Relaxed structures from a DFT study of these cases:
- the reaction Mg* + Cl* + Hacac(g) → Mg(acac)* + HCl(g) at a top Mg atom (originally bonded to 5 Cl) on MgCl2(10-14)
- the reaction Mg(acac)* + Cl* → Mg vacancy + MgCl(acac)(g) at a top Mg atom (originally bonded to 5 Cl) on MgCl2(10-14)
- the reaction Mg* + 2 Cl* → Mg vacancy + MgCl2(g) at a top Mg atom (originally bonded to 5 Cl) on MgCl2(10-14)
- the reaction Mg* + 2 Cl* + Hacac(g) → Mg vacancy + MgCl(acac)(g) + HCl(g) at a top Mg atom (originally bonded to 5 Cl) on MgCl2(10-14)
- a top Mg atom (originally bonded to 5 Cl) carrying 1 acac (the surface has 1 Cl fewer) on MgCl2(10-14)
- the etch reaction MgCl2(s) + Hacac(g) → MgCl(acac)(g) + HCl(g) of bulk MgCl2 (R-3m)

They can include metastable forms and reference structures, such as a clean host or a free molecule. Learned potentials proposed many of the starting structures, and made any amorphous part.

A slab (C5Cl47H7Mg24O2), relaxed in r2SCAN+rVV10 with the first 18 atoms held:
85
Lattice="13.0282 0 0 -5.1109 11.9838 0 0 0 27.5" pbc="T T F"
Cl 9.892 1.832 6.002
Cl 6.869 3.83 6.003
Cl 3.846 5.826 6.003
Cl 0.823 7.823 6.002
Cl -2.2 9.82 6
Cl 7.805 11.818 6
Cl 5.068 1.102 6.438
Cl 2.045 3.099 6.439
Cl -0.978 5.096 6.438
Cl 9.027 7.093 6.437
Cl 6.004 9.091 6.437
Cl 2.981 11.088 6.437
Mg 7.574 1.609 6.532
Mg 4.551 3.606 6.533
Mg 1.528 5.603 6.533
Mg -1.496 7.6 6.531
Mg 8.51 9.597 6.531
Mg 5.486 11.595 6.531
Mg 4.962 0.94 8.919
Mg 1.933 2.931 8.915
Mg -1.094 4.93 8.925
Mg 8.914 6.915 8.925
Cl 3.441 8.497 8.939
Mg 5.897 8.929 8.916
Mg 2.876 10.928 8.915
Cl 2.504 0.511 8.981
Cl 7.441 1.391 8.961
Cl -0.521 2.51 9.002
Cl 4.411 3.387 8.953
Cl 9.494 4.489 9.012
Cl 1.381 5.384 8.953
Cl 6.461 6.506 8.97
Cl -1.648 7.383 8.953
Cl 8.362 9.38 8.959
Cl 0.422 10.503 8.961
Cl 5.345 11.38 8.962
Cl 4.91 0.846 11.431
Cl 1.906 2.857 11.42
Cl 6.964 3.958 11.443
Cl -1.137 4.877 11.443
Cl 3.923 5.93 11.409
Cl 8.845 6.844 11.435
Cl 0.871 7.945 11.401
Mg 3.346 8.37 11.431
Cl 5.801 8.822 11.441
Cl -2.115 9.97 11.443
Cl 2.813 10.801 11.427
Mg 2.451 0.438 11.5
Mg -0.56 2.458 11.523
Mg 6.405 6.398 11.487
Mg 0.361 10.412 11.472
Cl 7.884 11.972 11.523
Mg 9.443 4.398 11.551
Cl 10.054 1.968 11.701
Mg 3.774 5.663 13.82
Mg 0.709 7.684 13.813
Mg 6.872 3.673 13.857
Cl 3.195 8.19 13.914
Mg -2.234 9.788 13.859
Cl 2.405 0.294 13.987
Cl -0.469 2.383 13.989
Cl 9.272 4.389 14.009
Cl 6.234 6.252 13.965
Cl 0.266 10.218 13.957
Mg 7.743 11.893 13.951
Cl 7.63 1.459 14.27
Mg 10.067 1.912 14.3
Cl 4.54 3.471 14.399
Cl 1.451 5.474 14.371
Cl -1.598 7.54 14.397
Cl 8.46 9.631 14.381
O 10.959 0.016 14.712
H 5.57 9.454 14.681
C 5.504 9.834 15.698
C 5.337 11.316 15.713
O 10.062 2.203 16.247
H 4.681 9.35 16.219
H 6.432 9.562 16.208
C 4.709 11.9 16.795
C 9.723 1.306 17.059
H 4.329 11.226 17.551
H 8.111 2.011 18.218
C 9.162 1.751 18.376
H 9.675 2.653 18.704
H 9.213 0.979 19.141

A slab (C5Cl47H7Mg24O2), relaxed in r2SCAN+rVV10 with the first 18 atoms held:
85
Lattice="13.0282 0 0 -5.1109 11.9838 0 0 0 27.5" pbc="T T F"
Cl 9.892 1.832 6.002
Cl 6.869 3.83 6.003
Cl 3.846 5.826 6.003
Cl 0.823 7.823 6.002
Cl -2.2 9.82 6
Cl 7.805 11.818 6
Cl 5.068 1.102 6.438
Cl 2.045 3.099 6.439
Cl -0.978 5.096 6.438
Cl 9.027 7.093 6.437
Cl 6.004 9.091 6.437
Cl 2.981 11.088 6.437
Mg 7.574 1.609 6.532
Mg 4.551 3.606 6.533
Mg 1.528 5.603 6.533
Mg -1.496 7.6 6.531
Mg 8.51 9.597 6.531
Mg 5.486 11.595 6.531
Mg 4.964 0.942 8.916
Mg 1.939 2.938 8.919
Mg -1.09 4.929 8.915
Mg 8.911 6.928 8.925
Mg 5.891 8.912 8.925
Cl 0.419 10.495 8.94
Mg 2.874 10.926 8.917
Cl 2.51 0.516 8.962
Cl 7.433 1.394 8.963
Cl -0.519 2.509 8.98
Cl 4.418 3.389 8.962
Cl 9.484 4.508 9.002
Cl 1.388 5.385 8.952
Cl 6.471 6.486 9.011
Cl -1.642 7.382 8.952
Cl 3.438 8.503 8.97
Cl 8.358 9.38 8.953
Cl 5.339 11.377 8.96
Cl 4.901 0.815 11.428
Cl 1.887 2.843 11.432
Cl -1.117 4.855 11.42
Cl 3.942 5.955 11.445
Cl 8.868 6.874 11.442
Cl 0.901 7.927 11.411
Cl 5.823 8.841 11.435
Cl -2.152 9.942 11.402
Mg 0.323 10.367 11.432
Cl 2.778 10.82 11.442
Cl 7.89 11.968 11.443
Mg 2.449 0.426 11.474
Cl 9.972 1.986 11.521
Mg -0.572 2.436 11.5
Mg 9.445 4.456 11.522
Mg 3.383 8.395 11.489
Mg 6.421 6.396 11.551
Cl 7.031 3.966 11.7
Mg 0.753 7.66 13.823
Mg -2.312 9.681 13.814
Mg 9.832 1.906 13.95
Mg 3.851 5.67 13.859
Cl 0.172 10.187 13.915
Mg 7.771 11.784 13.859
Cl 2.354 0.232 13.958
Cl -0.62 2.291 13.988
Cl 9.537 4.381 13.988
Cl 6.25 6.387 14.009
Cl 3.212 8.251 13.966
Cl 4.61 3.456 14.275
Mg 7.046 3.91 14.299
Cl 1.52 5.469 14.403
Cl -1.57 7.471 14.372
Cl 8.408 9.537 14.397
Cl 5.437 11.626 14.377
O 7.938 2.013 14.712
H 2.531 11.453 14.686
C 7.432 1.333 15.718
C 2.484 11.834 15.703
O 7.051 4.205 16.245
H 1.667 11.353 16.238
H 3.418 11.559 16.198
C 6.817 1.921 16.806
C 6.727 3.312 17.066
H 6.447 1.25 17.569
H 5.137 4.028 18.251
C 6.189 3.764 18.391
H 6.712 4.666 18.705
H 6.252 2.996 19.158

A slab (C5Cl47H7Mg24O2), relaxed in r2SCAN+rVV10 with the first 18 atoms held:
85
Lattice="13.0282 0 0 -5.1109 11.9838 0 0 0 27.5" pbc="T T F"
Cl 9.892 1.832 6.002
Cl 6.869 3.83 6.003
Cl 3.846 5.826 6.003
Cl 0.823 7.823 6.002
Cl -2.2 9.82 6
Cl 7.805 11.818 6
Cl 5.068 1.102 6.438
Cl 2.045 3.099 6.439
Cl -0.978 5.096 6.438
Cl 9.027 7.093 6.437
Cl 6.004 9.091 6.437
Cl 2.981 11.088 6.437
Mg 7.574 1.609 6.532
Mg 4.551 3.606 6.533
Mg 1.528 5.603 6.533
Mg -1.496 7.6 6.531
Mg 8.51 9.597 6.531
Mg 5.486 11.595 6.531
Mg 4.966 0.96 8.903
Mg 1.924 2.937 8.913
Cl 4.407 3.408 8.95
Mg -1.108 4.933 8.942
Mg 8.909 6.872 8.908
Mg 5.901 8.92 8.919
Mg 2.89 10.942 8.913
Cl 2.527 0.507 8.982
Cl 7.44 1.406 8.951
Cl -0.522 2.516 8.991
Cl 1.372 5.399 8.956
Cl 6.432 6.485 8.957
Cl -1.648 7.389 8.965
Cl 3.436 8.513 8.997
Cl 8.37 9.348 8.961
Cl 0.426 10.515 8.999
Cl 5.364 11.375 8.956
Cl 9.5 4.486 9.055
Cl 4.917 0.935 11.408
Cl 1.893 2.874 11.4
Cl 8.804 6.799 11.412
Cl 5.854 8.799 11.45
Cl 2.872 10.888 11.407
Cl -5.062 11.943 11.446
Mg 2.471 0.456 11.503
Cl 10.01 1.975 11.548
Mg -0.569 2.415 11.514
Cl 6.977 3.951 11.477
Cl -1.113 4.87 11.479
Cl 3.856 5.999 11.468
Mg 6.354 6.376 11.456
Mg 3.393 8.477 11.51
Mg 0.417 10.5 11.49
Mg 9.499 4.366 11.749
Cl 0.912 8.051 11.658
Cl -2.034 9.983 11.655
Mg 6.232 3.567 13.716
O 9.614 3.973 13.784
H -2.647 6.547 13.799
Mg 3.576 5.825 13.879
Cl 0.485 10.619 13.926
Mg 7.752 11.801 13.872
Cl 2.414 0.448 14.002
Cl -0.509 2.279 13.955
Cl 6.135 6.047 14.004
H 8.639 6.455 14.004
Cl 3.412 8.348 14.032
Mg 9.882 1.891 14.079
Mg 0.934 8.15 14.133
Mg -2.056 10.091 14.126
Cl 5.429 11.505 14.137
Cl 3.993 3.52 14.348
Cl 7.41 1.72 14.378
Cl 1.302 5.819 14.542
C 9.589 6.249 14.49
Cl 8.629 9.659 14.522
C 9.717 4.803 14.801
H 9.659 6.862 15.379
Cl -1.094 8.301 15.404
O 10.126 2.096 16.011
C 9.927 4.45 16.119
C 10.129 3.159 16.672
H 9.979 5.276 16.815
C 10.391 3.069 18.147
H 11.378 3.487 18.362
H 10.364 2.031 18.467
H 9.666 3.659 18.709

A slab (C5Cl47H7Mg24O2), relaxed in r2SCAN+rVV10 with the first 18 atoms held:
85
Lattice="13.0282 0 0 -5.1109 11.9838 0 0 0 27.5" pbc="T T F"
Cl 9.892 1.832 6.002
Cl 6.869 3.83 6.003
Cl 3.846 5.826 6.003
Cl 0.823 7.823 6.002
Cl -2.2 9.82 6
Cl 7.805 11.818 6
Cl 5.068 1.102 6.438
Cl 2.045 3.099 6.439
Cl -0.978 5.096 6.438
Cl 9.027 7.093 6.437
Cl 6.004 9.091 6.437
Cl 2.981 11.088 6.437
Mg 7.574 1.609 6.532
Mg 4.551 3.606 6.533
Mg 1.528 5.603 6.533
Mg -1.496 7.6 6.531
Mg 8.51 9.597 6.531
Mg 5.486 11.595 6.531
Mg 4.944 0.925 8.928
Mg 1.94 2.921 8.932
Mg -1.08 4.929 8.911
Mg 8.917 6.944 8.911
Cl -1.641 7.387 8.949
Cl 3.442 8.499 8.944
Mg 5.896 8.931 8.922
Mg 2.873 10.927 8.916
Cl 2.491 0.505 9.022
Cl 7.427 1.386 8.96
Cl -0.513 2.506 9.006
Cl 4.415 3.377 8.958
Cl 9.488 4.517 8.954
Cl 1.391 5.379 8.952
Cl 6.469 6.503 8.981
Cl 8.359 9.394 8.959
Cl 0.421 10.49 8.953
Cl 5.342 11.382 8.965
Cl 4.911 0.813 11.446
Cl 1.911 2.859 11.447
Mg 9.453 4.465 11.449
Cl -1.139 4.881 11.411
Cl 3.954 5.919 11.413
Cl 8.851 6.86 11.422
Cl 0.898 7.91 11.386
Mg 3.361 8.366 11.439
Cl 5.803 8.826 11.439
Cl -2.127 9.944 11.428
Cl 2.795 10.8 11.44
Cl 9.969 2.023 11.497
Mg -0.542 2.437 11.531
Cl 6.999 3.931 11.485
Mg 6.413 6.412 11.504
Mg 0.327 10.364 11.459
Mg 2.4 0.409 11.577
Cl 12.966 0.041 11.722
Mg 3.827 5.676 13.824
Mg 0.709 7.632 13.798
Mg 9.984 2.03 13.914
Mg 6.981 3.649 13.895
Cl 3.225 8.179 13.917
Mg -2.352 9.732 13.853
Cl 0.264 10.133 13.936
Cl 2.499 0.23 14.023
Cl -0.659 2.505 13.981
Cl 9.331 4.425 13.978
Cl 6.284 6.242 13.978
Cl 8.342 9.566 14.181
Cl 4.637 3.452 14.328
Cl -1.611 7.488 14.343
O 10.492 0.18 14.434
Cl 1.507 5.44 14.353
Mg 7.749 11.967 14.427
O 8.013 1.864 14.461
H 5.505 0.944 14.92
H 5.695 9.593 14.905
C 4.624 11.409 15.149
C 7.616 0.835 15.178
C 3.284 11.711 15.476
C 6.236 0.905 15.731
C 5.23 10.176 15.703
H 2.791 10.965 16.08
H 4.514 9.559 16.237
H 6.113 1.822 16.313
H 6.006 0.052 16.362
H 6.04 10.487 16.376
Cl -0.082 0.275 16.682

A molecule (C5ClH7MgO2), relaxed in r2SCAN+rVV10:
16
C5ClH7MgO2
Mg -1.91 1.516 -0.825
Cl -3.541 2.809 -1.527
O -0.85 1.507 0.768
C 0.081 0.676 1.041
C 0.766 0.877 2.358
C 0.478 -0.377 0.205
C -0.085 -0.669 -1.046
C 0.433 -1.828 -1.84
O -1.036 -0.008 -1.584
H 1.181 1.886 2.392
H 0.024 0.817 3.157
H 1.555 0.151 2.538
H 1.28 -1.013 0.551
H -0.389 -2.522 -2.031
H 0.77 -1.469 -2.814
H 1.245 -2.352 -1.343
